Relaxed surfaces of Ni5B2 (C2/c)

Miller indices refer to the conventional cell with roughly a = 11.2 Å, b = 4.5 Å, c = 5.1 Å, beta = 97.5°. A slab's termination, or an adsorbate's site, needn't be the most stable one. Unless it was free, the lattice is the bulk crystal's, which may come from another functional.

A (11-1) slab (16 B and 40 Ni atoms), relaxed in PBEsol:
56
Lattice="6.0164 0 0 2.2708 6.379 0 0 0 26.7438" pbc="T T F"
Ni 5.984 2.866 7.248
Ni 4.501 4.86 7.494
Ni 1.477 0.984 7.651
B 5.354 1.054 7.719
Ni 2.194 5.541 7.833
B 6.482 4.638 7.943
Ni 3.752 0.104 8.355
Ni 3.943 2.484 8.469
Ni 1.695 3.312 8.889
B 3.382 4.393 8.996
B 2.424 1.455 9.29
Ni 6.018 1.604 9.476
Ni 5.459 4.091 9.555
Ni 3.981 6.063 9.925
Ni 7.606 5.39 10.235
Ni 3.865 0.971 10.659
Ni 3.289 3.547 10.795
B 6.919 3.609 10.825
B 5.927 0.667 11.188
Ni 1.664 1.776 11.216
Ni 5.427 2.566 11.711
Ni 5.562 5.011 11.791
B 2.806 0.507 12.294
Ni 3.327 5.795 12.285
B 4.069 3.94 12.584
Ni 1.65 4.016 12.627
Ni 4.848 0.223 12.795
Ni 3.364 2.19 13.184
Ni 0.973 1.543 13.56
Ni 5.505 3.511 13.949
Ni 4.958 6.096 14.117
B 2.539 6.172 14.159
B 1.531 3.226 14.45
Ni 3.281 4.317 14.459
Ni 4.926 1.167 15.033
Ni 7.062 5.102 14.953
Ni 2.673 1.957 15.528
B 4.427 3.067 15.555
B 3.435 0.124 15.918
Ni 1.048 0.187 15.949
Ni 6.489 2.762 16.084
Ni 5.018 4.722 16.509
Ni 2.627 4.049 16.819
Ni 7.165 6.022 17.189
Ni 4.335 2.129 17.268
B 1.913 2.279 17.454
B 3.225 5.72 17.748
Ni 2.643 0.421 17.855
Ni 6.41 1.249 18.275
Ni 6.601 3.629 18.389
B 6.143 5.474 18.801
Ni 4.414 4.571 18.911
B 5 2.679 19.025
Ni 2.86 2.749 19.093
Ni 2.107 5.253 19.25
Ni 4.37 0.867 19.496

A (20-1) slab (12 B and 30 Ni atoms), relaxed in PBEsol:
42
Lattice="4.4584 0 0 2.2292 7.0535 0 0 0 25.0004" pbc="T T F"
B 5.345 4.303 7.183
Ni 4.043 5.757 7.188
Ni 4.899 2.372 7.516
Ni 2.736 3.677 7.51
Ni 2.725 1.083 7.562
B 0.878 0.447 7.835
Ni 6.28 5.944 7.969
B 3.542 2.674 9.007
Ni 4.796 4.259 9.047
Ni 4.098 0.781 9.478
Ni 3.955 6.581 9.466
Ni 1.732 2.09 9.562
B 5.782 5.94 9.935
Ni 2.573 4.36 10.014
Ni 4.083 2.684 10.975
B 0.902 1.117 11.07
Ni 2.736 0.502 11.536
Ni 4.953 4.981 11.471
Ni 2.609 6.264 11.503
B 3.13 4.347 11.925
Ni 1.859 2.783 12.002
Ni 0.371 1.116 12.998
B 5.787 6.606 13.075
Ni 3.952 3.398 13.465
Ni 1.849 4.689 13.498
Ni 3.964 5.972 13.529
B 1.327 2.783 13.93
Ni 2.605 1.216 14.026
Ni 6.344 6.593 14.986
B 3.135 5.013 15.066
Ni 4.956 1.809 15.439
Ni 2.589 3.119 15.522
Ni 4.961 4.371 15.534
B 3.146 1.226 15.993
Ni 4.121 6.694 15.954
Ni 2.637 5.009 17.032
B 1.351 3.453 17.166
Ni 3.962 2.817 17.438
Ni 3.952 0.223 17.49
Ni 1.789 1.528 17.484
Ni 4.873 5.195 17.812
B 3.572 6.65 17.817

A (111) slab (16 B and 40 Ni atoms), relaxed in PBEsol:
56
Lattice="6.0164 0 0 -1.0332 6.6918 0 0 0 25.913" pbc="T T F"
Ni 0.273 2.22 7.218
Ni 2.464 3.739 7.152
Ni 2.938 6.135 7.317
B 4.707 1.228 7.873
Ni 2.478 1.259 7.976
B 4.164 4.824 8.115
Ni -0.804 6.553 8.128
B 1.177 6.002 8.18
Ni 0.164 4.34 8.377
B 1.547 2.911 8.625
Ni 4.124 2.929 8.699
Ni 2.392 4.688 9.311
Ni 4.127 0.352 9.581
Ni 0.142 1.843 9.551
Ni 4.654 5.009 10.142
Ni 0.698 6.531 10.085
Ni 2.4 2.213 10.345
Ni 0.747 3.947 10.961
B 3.181 3.981 11.033
Ni 4.61 2.575 11.272
B 3.544 0.896 11.387
B 0.666 2.027 11.461
Ni 5.599 0.333 11.56
B -0.008 5.618 11.698
Ni 2.397 5.642 11.781
Ni 1.803 0.677 12.445
Ni 2.46 3.046 12.648
Ni 4.515 4.624 12.58
Ni 4.037 1 13.333
Ni 0.075 2.578 13.265
Ni 0.733 4.947 13.468
Ni -0.895 6.674 14.132
B 2.544 0.006 14.215
Ni 2.953 5.291 14.353
B 1.869 3.597 14.452
B 5.008 4.728 14.526
Ni 3.941 3.05 14.641
B 5.37 1.643 14.88
Ni 1.788 1.678 14.952
Ni 0.135 3.411 15.568
Ni 3.897 0.615 15.771
Ni 0.804 5.785 15.827
Ni 4.424 5.272 16.332
Ni 2.393 3.782 16.362
Ni 0.143 0.936 16.602
Ni 4.427 2.695 17.214
B 0.988 2.713 17.288
Ni 2.371 1.284 17.536
B 0.325 6.314 17.733
B 4.387 0.8 17.798
Ni 2.306 5.763 17.785
Ni 0.057 4.365 17.937
B 3.844 4.396 18.04
Ni 4.58 6.181 18.596
Ni 2.262 3.404 18.695
Ni 0.071 1.885 18.761

A (110) slab (12 B and 30 Ni atoms), relaxed in PBEsol:
42
Lattice="5.0961 0 0 -0.7305 5.9718 0 0 0 26.2336" pbc="T T F"
Ni -0.206 2.295 7.236
Ni 3.005 0.5 7.785
B 1.621 1.901 7.766
Ni 1.393 4.137 7.95
Ni 0.594 0.178 8.248
B -0.477 4.097 8.424
Ni 3.145 2.729 8.72
B 4.168 1.03 9.272
Ni 0.543 2.413 9.444
Ni 3.182 4.979 9.507
Ni 2.382 0.984 10.238
Ni 0.512 4.753 10.197
B 2.055 3.482 10.277
Ni 3.828 2.951 11.044
Ni 4.858 0.656 11.127
B 1.552 0.163 11.816
Ni 2.34 4.85 11.848
Ni 1.304 2.571 11.891
Ni -0.185 4.56 12.552
Ni 3.088 1.123 12.765
B 4.622 2.46 12.782
Ni 0.547 0.835 13.469
B 3.379 5.47 13.452
Ni 3.089 3.37 13.681
Ni 1.6 5.359 14.343
B 2.084 1.795 14.418
Ni 0.565 3.08 14.386
Ni 3.873 1.302 15.106
Ni 4.173 4.979 15.189
Ni 1.253 0.974 15.995
Ni 2.393 3.177 16.037
B 0.85 4.448 15.956
Ni -0.278 2.95 16.727
Ni 2.362 5.517 16.789
B 4.563 0.928 16.961
Ni -0.24 5.201 17.513
B 3.382 3.833 17.81
Ni 3.041 1.78 17.986
Ni 1.511 3.792 18.284
Ni 0.63 1.458 18.449
B 2.014 0.057 18.467
Ni 3.111 5.635 18.997

A (100) slab (8 B and 20 Ni atoms), relaxed in PBEsol:
28
Lattice="4.4584 0 0 0 5.0961 0 0 0 24.3636" pbc="T T F"
Ni 4.065 2.373 7.098
Ni 0.394 4.921 7.098
B 3.561 0.815 8.176
B 0.897 3.363 8.176
Ni 1.755 1.584 8.318
Ni 2.703 4.132 8.318
Ni 4.077 2.352 9.44
Ni 0.382 4.9 9.44
Ni 2.713 0.565 10.412
Ni 1.745 3.113 10.412
B 0.901 1.327 10.661
B 3.557 3.875 10.661
Ni 4.113 2.371 11.852
Ni 0.346 4.919 11.852
Ni 1.883 1.621 12.511
Ni 2.575 4.169 12.511
B 1.328 0.117 13.703
B 3.131 2.665 13.703
Ni 3.975 0.879 13.952
Ni 0.484 3.427 13.952
Ni 1.847 1.639 14.924
Ni 2.611 4.187 14.924
Ni 3.984 2.407 16.045
Ni 0.474 4.955 16.045
B 3.127 0.628 16.188
B 1.332 3.176 16.188
Ni 1.835 1.618 17.265
Ni 2.623 4.166 17.265

A (311) slab (20 B and 50 Ni atoms), relaxed in PBEsol:
70
Lattice="6.7711 0 0 -2.9174 7.8167 0 0 0 25.6336" pbc="T T F"
Ni 0.802 0.954 7.133
B -1.506 6.978 7.341
B 1.66 6.645 7.505
Ni 1.599 4.646 7.662
Ni 3.113 0.067 7.818
Ni 3.568 6.125 7.788
Ni -0.366 3.085 7.92
Ni -0.572 5.544 8.237
Ni 5.459 0.524 8.313
Ni 4.122 3.815 8.384
B 3.991 1.809 8.582
Ni 2.117 2.402 8.571
B 0.312 1.604 8.964
Ni -1.829 7.592 9.221
B 2.47 4.495 9.39
Ni 1.624 6.343 9.424
B -1.239 4.314 9.698
Ni 5.442 2.271 10.005
Ni 0.671 3.813 10.018
Ni 3.376 0.694 10.195
Ni 4.028 5.538 10.192
Ni 3.246 3.148 10.66
Ni -0.396 6.029 10.713
Ni 1.121 1.523 10.836
Ni 5.913 0.01 10.875
B -1.892 7.287 11.176
B 1.221 7.064 11.351
Ni 2.019 5.218 11.525
Ni -1.295 4.004 11.729
B -0.51 2.187 11.879
B 2.61 1.968 12.124
Ni 4.503 1.428 12.375
Ni -0.374 7.745 12.422
Ni 1.095 3.209 12.555
Ni 4.249 6.105 12.61
Ni 0.304 0.775 13.024
Ni 3.458 3.671 13.078
Ni 2.011 6.952 13.211
Ni 0.051 5.452 13.258
B 1.944 4.912 13.51
B -1.708 4.693 13.754
Ni -0.923 2.876 13.905
Ni 2.535 1.662 14.108
B 0.415 7.633 14.282
B 3.529 7.41 14.457
Ni 3.433 5.357 14.798
Ni -1.36 6.87 14.758
Ni 4.95 0.851 14.921
Ni 1.307 3.732 14.973
Ni 0.525 1.342 15.442
Ni 1.178 6.186 15.439
Ni 3.883 3.067 15.616
Ni -0.888 4.609 15.629
B 5.792 2.566 15.935
Ni 2.929 0.537 16.209
B 2.084 2.385 16.244
Ni 3.465 7.105 16.413
B 4.241 5.276 16.67
Ni 2.437 4.478 17.063
B 0.562 5.071 17.052
Ni 0.431 3.065 17.25
Ni -0.905 6.356 17.321
Ni 5.125 1.336 17.397
Ni 4.92 3.795 17.713
Ni 0.986 0.755 17.845
Ni 1.441 6.813 17.816
Ni 2.954 2.234 17.972
B 2.894 0.235 18.129
B 3.142 7.718 18.292
Ni 3.751 5.927 18.5

A (310) slab (16 B and 40 Ni atoms), relaxed in PBEsol:
56
Lattice="5.0961 0 0 -0.7305 8.6844 0 0 0 25.142" pbc="T T F"
B 2.771 0.176 7.203
Ni 3.838 1.82 7.277
Ni 3.798 8.077 7.517
Ni 1.222 1.237 7.658
B 4.051 3.756 8.03
Ni 3.137 5.527 7.958
Ni 1.35 7.257 8.081
Ni 0.498 4.915 8.367
B -0.475 6.663 8.642
Ni 2.297 3.275 8.658
Ni 3.073 0.561 9.162
Ni 4.868 2.503 9.304
B 2.051 5.3 9.637
Ni -0.191 8.651 9.596
B 1.549 1.723 9.656
Ni 3.1 7.039 9.918
Ni 3.872 4.597 10.143
Ni 0.572 6.449 10.349
B 4.123 0.353 10.842
Ni 1.303 3.844 10.829
Ni 3.071 2.133 10.952
Ni 0.551 1.549 11.437
B 4.606 3.329 11.516
Ni 1.59 8.497 11.459
Ni 2.387 5.775 11.867
Ni 4.161 7.734 12.083
Ni -0.205 5.243 12.33
B 0.856 6.931 12.407
B 2.048 1.956 12.735
Ni 3.109 3.643 12.812
Ni 3.84 1.152 13.059
Ni 0.517 3.111 13.275
B 3.395 5.557 13.626
Ni 1.315 0.389 13.683
Ni 2.353 7.338 13.705
Ni -0.166 6.753 14.19
Ni 1.602 5.042 14.313
B 3.877 8.533 14.3
Ni 2.333 2.438 14.793
Ni 4.129 4.289 14.999
Ni 4.901 1.848 15.224
Ni 3.095 0.236 15.546
B 0.854 3.586 15.505
B 1.356 7.163 15.486
Ni 3.132 6.383 15.838
Ni -0.169 8.325 15.98
B 3.379 2.224 16.5
Ni 0.608 5.612 16.484
Ni 2.406 3.972 16.775
Ni 1.554 1.63 17.061
B 3.95 5.13 17.112
Ni -0.233 3.359 17.184
Ni 1.682 7.649 17.484
Ni 4.202 0.809 17.625
B 0.864 0.026 17.939
Ni 4.163 7.067 17.865

A (201) slab (12 B and 30 Ni atoms), relaxed in PBEsol:
42
Lattice="4.4584 0 0 2.2292 8.0401 0 0 0 23.7211" pbc="T T F"
Ni 1.674 2.509 7.245
Ni 3.941 1.114 7.472
Ni 4.839 4.657 7.47
B 3.498 6.074 7.456
Ni 3.907 8.021 7.492
B 3.61 2.997 7.6
Ni 6.182 6.668 7.968
Ni 2.717 4.486 8.576
B 3.033 0.092 8.975
Ni 4.807 2.961 9.225
Ni 2.612 1.995 9.322
Ni 4.093 6.476 9.282
B 5.377 4.869 9.371
Ni 0.447 0.441 9.697
Ni 1.754 6.289 10.497
B 1.305 1.858 10.811
Ni 2.604 0.246 10.975
Ni 1.872 3.793 10.955
Ni 4.107 4.789 10.975
B 3.559 6.693 11.206
Ni 3.955 2.264 11.479
Ni 0.503 0.122 12.242
B 3.129 3.733 12.515
Ni 1.855 2.139 12.746
Ni 2.581 5.636 12.746
Ni 4.815 6.632 12.766
B 3.154 0.527 12.91
Ni 4.933 4.136 13.224
Ni 4.012 1.944 14.024
Ni 1.847 0.39 14.4
Ni 2.594 3.949 14.439
B 5.769 5.557 14.35
Ni 6.339 7.464 14.496
B 1.425 2.293 14.746
Ni 3.97 5.94 15.146
Ni 4.964 3.757 15.753
B 3.078 7.429 16.121
Ni 0.517 1.271 16.249
Ni 2.781 2.405 16.229
B 3.19 4.351 16.265
Ni 1.849 5.769 16.251
Ni 5.014 7.916 16.476

A (11-3) slab (28 B and 70 Ni atoms), relaxed in PBEsol:
98
Lattice="6.0164 0 0 -0.4417 13.183 0 0 0 24.1376" pbc="T T F"
Ni 1.746 1.368 7.147
Ni 3.924 2.6 7.075
Ni 1.641 3.745 7.131
B 0.706 12.674 7.104
Ni 5.376 4.672 7.257
Ni 1.736 6.153 7.275
B 3.954 6.191 7.298
B -0.035 2.748 7.454
Ni 4.729 8.961 7.517
Ni 5.072 11.629 7.467
Ni 2.76 12.664 7.5
Ni 1.307 10.735 7.598
Ni 5.473 0.827 7.685
B 2.626 9.162 7.682
Ni 5.464 6.656 8.519
B 2.787 3.087 8.581
Ni 3.373 4.978 8.644
Ni 3.226 7.507 8.592
Ni 1.005 8.51 8.555
B -0.289 10.181 8.675
Ni 3.393 10.53 8.762
B 4.131 12.711 8.934
Ni 3.3 1.247 9.141
B 1.477 6.642 9.128
Ni 0.669 12.715 9.059
Ni 1.04 2.218 9.218
Ni 4.861 3.129 9.216
Ni 0.943 4.729 9.235
Ni 5.006 8.951 10.125
Ni 1.184 10.38 10.141
B 4.408 7.046 10.205
Ni 5.018 11.413 10.263
Ni 2.741 12.318 10.343
B 1.814 0.79 10.399
Ni 5.38 0.794 10.358
Ni 2.684 3.363 10.594
B 0.244 3.486 10.608
Ni 4.919 5.13 10.708
Ni 2.672 6.051 10.72
B 3.261 10.404 10.74
Ni 0.45 7.027 10.77
Ni 2.639 8.51 10.776
Ni 3.225 1.095 11.78
Ni 0.981 2.013 11.806
Ni 4.784 2.962 11.845
B 0.131 10.802 11.806
Ni 0.662 12.715 11.755
B 3.449 4.61 11.959
Ni 1.05 4.694 11.954
Ni 4.321 7.189 12.184
B 1.921 7.273 12.179
B 5.24 1.081 12.332
Ni 0.586 8.921 12.293
Ni 4.39 9.871 12.332
Ni 2.146 10.788 12.358
Ni 4.266 12.351 12.383
B 2.109 1.479 13.398
Ni 2.732 3.373 13.362
Ni 4.92 4.856 13.367
Ni 2.698 5.832 13.418
Ni 0.451 6.753 13.43
B 5.126 8.397 13.529
Ni 2.686 8.52 13.544
B 3.556 11.093 13.739
Ni -0.009 11.089 13.78
Ni 2.188 12.748 13.794
Ni 0.352 0.47 13.874
B 0.962 4.837 13.933
Ni 4.186 1.503 13.997
Ni 0.364 2.932 14.013
Ni 4.428 7.154 14.903
Ni 0.509 8.754 14.922
Ni 4.331 9.665 14.919
B 3.893 5.241 15.01
Ni 2.07 10.636 14.996
Ni 4.26 12.351 15.079
B 0.798 12.355 15.204
Ni 1.978 1.353 15.376
B 5.659 1.702 15.462
Ni 2.144 4.376 15.546
Ni 1.997 6.905 15.493
Ni 4.366 3.373 15.582
Ni -0.094 5.227 15.619
B 2.584 8.796 15.556
Ni 4.063 1.148 16.54
B 2.744 2.721 16.455
Ni -0.103 11.056 16.452
Ni 0.641 2.922 16.621
Ni 2.168 12.402 16.637
Ni 0.299 0.254 16.671
B 5.405 9.135 16.683
B 1.417 5.692 16.839
Ni 3.634 5.73 16.862
Ni -0.006 7.211 16.881
Ni 3.73 8.138 17.006
Ni 3.624 10.515 16.99
B 4.223 12.392 17.034
Ni 1.446 9.283 17.062

A (42-1) slab (28 B and 70 Ni atoms), relaxed in PBEsol:
98
Lattice="7.3974 0 0 2.726 10.0964 0 0 0 26.5248" pbc="T T F"
Ni 5.617 0.387 7.397
B 7.855 8.605 7.832
Ni 8.62 6.819 8.034
Ni 2.266 1.844 8.107
Ni 6.039 2.65 8.129
Ni 2.196 4.373 8.05
B 4.238 1.542 8.187
Ni 2.486 8.971 8.349
Ni 6.237 9.736 8.299
B 1.558 0.011 8.384
Ni 6.2 7.305 8.529
B 8.015 2.973 8.559
Ni 7.327 4.799 8.574
Ni 3.686 6.643 8.668
Ni 7.626 1.112 9.23
B 3.455 4.86 9.419
Ni 4.1 3.016 9.483
Ni 5.268 0.669 9.713
Ni 4.48 8.698 9.683
B 7.255 6.315 9.811
Ni 8.009 8.288 9.825
Ni 5.368 5.246 9.911
B 2.611 7.776 9.903
Ni 1.845 5.894 10.093
Ni 1.682 3.434 10.194
Ni 2.812 0.951 10.253
B 6.313 9.222 10.344
Ni 6.666 3.036 10.365
B 6.504 1.18 11.129
Ni 6.14 7.352 11.114
Ni 9.917 9.392 11.146
Ni 3.691 6.922 11.341
Ni 3.57 4.47 11.427
Ni 7.387 5.117 11.416
B 2.842 2.527 11.493
B 5.538 4.122 11.61
Ni 0.958 1.538 11.708
Ni 4.815 2.173 11.698
Ni 7.421 9.802 11.9
Ni 8.658 7.348 11.995
Ni 4.987 9.313 12.022
B 1.897 5.466 12.07
Ni 1.728 3.615 12.782
B 4.843 7.498 12.83
Ni 6.681 3.174 12.945
Ni 5.485 5.623 12.905
Ni 6.572 0.7 13.124
Ni 3.004 1.323 13.074
B 8.573 8.884 13.241
B 1.153 0.315 13.284
Ni 3.154 8.5 13.4
Ni 6.722 7.877 13.451
Ni 4.24 3.576 13.62
Ni 3.044 6.025 13.58
B 4.883 1.702 13.695
Ni 7.997 5.584 13.743
Ni 1.067 1.851 14.53
B 7.828 3.733 14.455
Ni 7.464 9.982 14.503
Ni 5.031 9.493 14.624
Ni 4.91 7.026 14.827
Ni 8.767 7.661 14.817
B 4.187 5.077 14.915
B 6.883 6.672 15.032
Ni 2.338 4.082 15.109
Ni 6.155 4.729 15.098
Ni 6.034 2.277 15.184
Ni 3.586 1.847 15.411
B 3.221 8.019 15.396
Ni 9.931 9.904 15.379
Ni 3.059 6.163 16.16
B 6.139 10.074 16.181
Ni 8.043 5.766 16.331
Ni 6.913 8.248 16.271
Ni 7.881 3.305 16.431
B 7.115 1.423 16.622
Ni 4.357 3.953 16.614
Ni 1.717 0.911 16.7
B 2.47 2.885 16.714
Ni 5.245 0.501 16.842
Ni 4.457 8.53 16.811
Ni 5.626 6.183 17.042
B 6.271 4.339 17.106
Ni 9.496 8.087 17.295
Ni 6.04 2.556 17.857
Ni 3.525 1.894 17.996
Ni 2.398 4.4 17.951
B 1.71 6.227 17.965
B 8.167 9.189 18.141
Ni 7.239 0.228 18.175
Ni 6.214 9.56 18.226
B 5.487 7.657 18.338
Ni 3.686 6.549 18.396
Ni 7.459 7.355 18.418
Ni 1.105 2.38 18.491
Ni 7.529 4.826 18.475
B 1.87 0.594 18.693
Ni 4.109 8.812 19.128

A (31-1) slab (16 B and 40 Ni atoms), relaxed in PBEsol:
56
Lattice="6.7711 0 0 1.8178 7.1705 0 0 0 24.5392" pbc="T T F"
Ni 2.073 1.492 7.285
Ni 4.074 6.344 7.53
Ni 6.827 0.294 7.797
Ni 5.135 2.199 7.857
Ni 1.688 3.725 8.05
B 7.099 2.191 8.222
B 2.449 5.529 8.212
B 3.254 2.455 8.48
B 5.575 5.518 8.493
Ni 3.832 0.428 8.848
Ni 4.005 4.305 8.773
Ni 7.433 5.845 9.034
Ni 6.338 3.678 9.412
Ni 1.706 1.76 9.604
Ni 3.199 6.452 9.817
Ni 6.096 1.19 9.896
Ni 4.059 2.461 10.329
Ni 2.068 4.223 10.361
Ni 5.46 5.759 10.505
B 4.436 0.43 10.792
B 3.964 4.43 10.851
B 0.792 0.626 11.138
B 7.041 4.597 11.086
Ni 7.866 6.449 11.371
Ni 0.7 2.586 11.623
Ni 2.698 0.831 11.68
Ni 5.453 3.889 12.059
Ni 3.348 5.771 12.192
Ni 5.241 1.4 12.347
Ni 3.136 3.281 12.48
Ni 7.889 4.585 12.916
Ni 5.891 6.34 12.859
Ni 0.723 0.722 13.168
B 7.797 6.544 13.401
B 1.548 2.574 13.453
B 4.625 2.741 13.688
B 4.152 6.741 13.747
Ni 3.129 1.412 14.034
Ni 6.521 2.947 14.179
Ni 4.53 4.71 14.21
Ni 2.493 5.981 14.643
Ni 5.39 0.719 14.722
Ni 6.883 5.411 14.935
Ni 2.251 3.492 15.127
Ni 1.156 1.326 15.505
Ni 4.757 6.742 15.691
Ni 4.584 2.865 15.766
B 3.013 1.652 16.046
B 5.335 4.715 16.06
B 6.14 1.641 16.327
B 1.49 4.979 16.317
Ni 6.901 3.446 16.489
Ni 3.454 4.972 16.682
Ni 1.762 6.877 16.743
Ni 4.515 0.827 17.009
Ni 6.516 5.679 17.254

A (30-1) slab (28 B and 70 Ni atoms), relaxed in PBEsol:
98
Lattice="4.4584 0 0 0 17.7191 0 0 0 24.1896" pbc="T T F"
Ni 2.576 4.419 7.106
Ni 4.112 13.279 7.106
Ni 3.933 6.651 7.157
Ni 2.754 15.511 7.157
Ni 1.787 7.884 7.339
Ni 0.442 16.743 7.339
B 0.865 0.972 7.426
B 1.304 5.974 7.362
B 1.365 9.831 7.426
B 0.925 14.834 7.362
Ni 2.726 0.287 7.636
Ni 3.962 9.147 7.636
Ni 4.008 2.387 7.688
Ni 2.679 11.247 7.688
Ni 1.788 2.382 8.544
Ni 0.465 4.587 8.473
Ni 0.441 11.241 8.544
Ni 1.765 13.447 8.473
B 3.107 3.906 8.881
Ni 2.571 5.875 8.945
B 3.151 7.823 8.865
B 3.58 12.765 8.881
Ni 4.117 14.735 8.945
B 3.536 16.683 8.865
Ni 0.331 0.508 9.246
Ni 1.898 9.368 9.246
Ni 0.504 7.116 9.278
Ni 1.725 15.976 9.278
Ni 2.565 0.38 10.22
Ni 3.932 2.649 10.181
Ni 4.123 9.24 10.22
Ni 2.756 11.509 10.181
B 1.312 1.935 10.48
Ni 1.821 3.894 10.475
B 0.917 10.795 10.48
Ni 0.408 12.754 10.475
B 1.332 5.865 10.551
B 0.898 14.725 10.551
Ni 3.969 5.117 10.804
Ni 2.605 7.411 10.792
Ni 2.719 13.977 10.804
Ni 4.082 16.271 10.792
Ni 0.486 0.664 11.783
Ni 0.363 7.259 11.803
Ni 1.744 9.523 11.783
Ni 1.866 16.119 11.803
Ni 2.593 1.9 12.095
B 3.125 3.854 12.092
B 3.563 8.806 12.097
Ni 4.095 10.76 12.095
B 3.563 12.713 12.092
B 3.125 17.666 12.097
Ni 0.486 3.137 12.407
Ni 1.866 5.4 12.387
Ni 1.744 11.996 12.407
Ni 0.363 14.26 12.387
Ni 4.082 5.249 13.398
Ni 2.719 7.543 13.385
Ni 2.605 14.108 13.398
Ni 3.969 16.402 13.385
B 0.898 6.794 13.638
B 1.332 15.654 13.638
B 1.312 1.865 13.71
Ni 0.408 8.766 13.714
B 0.917 10.725 13.71
Ni 1.821 17.625 13.714
Ni 3.932 1.151 14.009
Ni 2.565 3.42 13.97
Ni 2.756 10.011 14.009
Ni 4.123 12.28 13.97
Ni 0.331 3.292 14.944
Ni 1.725 5.544 14.912
Ni 1.898 12.152 14.944
Ni 0.504 14.403 14.912
Ni 4.117 6.784 15.245
Ni 2.571 15.644 15.245
B 3.536 4.837 15.325
B 3.58 8.754 15.309
B 3.151 13.696 15.325
B 3.107 17.614 15.309
Ni 1.788 1.419 15.646
Ni 0.441 10.278 15.646
Ni 1.765 8.073 15.717
Ni 0.465 16.932 15.717
Ni 4.008 1.413 16.502
Ni 2.679 10.273 16.502
Ni 2.726 3.513 16.554
Ni 3.962 12.373 16.554
B 0.865 2.829 16.763
B 0.925 6.686 16.827
B 1.365 11.688 16.763
B 1.304 15.545 16.827
Ni 0.442 4.776 16.851
Ni 1.787 13.636 16.851
Ni 2.754 6.008 17.033
Ni 3.933 14.868 17.033
Ni 4.112 8.241 17.083
Ni 2.576 17.1 17.083
